Relaxed structures: R-3m GaGeTe(0001) on P-3m1 CaZn2P2(0001)

1 cell of GaGeTe(0001) on 1 of CaZn2P2(0001), with [2-1-10] along [11-20]; the film is strained by −1.2% and −1.2% in the plane and +0.9% along its normal. The learned potential PET-MAD placed the film on the substrate, for up to three pairs of terminations. DFT then relaxed up to 6 Å on each side of the interface, with the rest of the substrate held and the rest of the film rigid, and the same atoms of each slab alone.

The interface (4 Ca, 4 Ga, 4 Ge, 8 P, 4 Te and 8 Zn atoms), relaxed in r2SCAN+rVV10:
32
Lattice="4.0037 0 0 -2.0019 3.4673 0 0 0 61.44" pbc="T T F"
Zn 2 1.157 6.782
P -0.003 2.312 7.138
Ca 4.003 0 9.05
P 2.002 1.155 10.821
Zn 0 2.312 11.517
Zn 2.002 1.156 13.325
P 0 2.312 14.03
Ca 0 0 15.816
P 2.002 1.156 17.603
Zn 0 2.312 18.307
Zn 2.002 1.156 20.115
P 0 2.312 20.82
Ca 0 0 22.606
P 2.002 1.156 24.393
Zn 0 2.312 25.098
Zn 2.002 1.156 26.905
P 0 2.312 27.605
Ca 0 0.001 29.384
P 2 1.157 31.245
Zn -0.002 2.313 31.7
Te -0.01 2.32 34.648
Ga 3.993 0.009 35.925
Ge 3.991 0.01 38.35
Ge 1.988 1.167 39.161
Ga 1.986 1.167 41.584
Te -0.016 2.323 42.869
Te 1.988 1.168 46.468
Ga -0.013 2.324 47.752
Ge -0.014 2.323 50.174
Ge 3.99 0.012 51.007
Ga 3.99 0.019 53.427
Te 1.989 1.176 54.708

The strained slab of R-3m GaGeTe(0001) alone (4 Ga, 4 Ge and 4 Te atoms), relaxed in r2SCAN+rVV10:
12
Lattice="4.0037 0 0 -2.0019 3.4673 0 0 0 33.6" pbc="T T F"
Te -0.017 2.323 6.77
Ga 3.987 0.011 8.051
Ge 3.985 0.012 10.476
Ge 1.982 1.169 11.293
Ga 1.98 1.168 13.716
Te -0.022 2.324 15.001
Te 1.982 1.17 18.6
Ga -0.02 2.325 19.884
Ge -0.02 2.324 22.306
Ge 3.984 0.013 23.139
Ga 3.984 0.02 25.559
Te 1.983 1.177 26.84
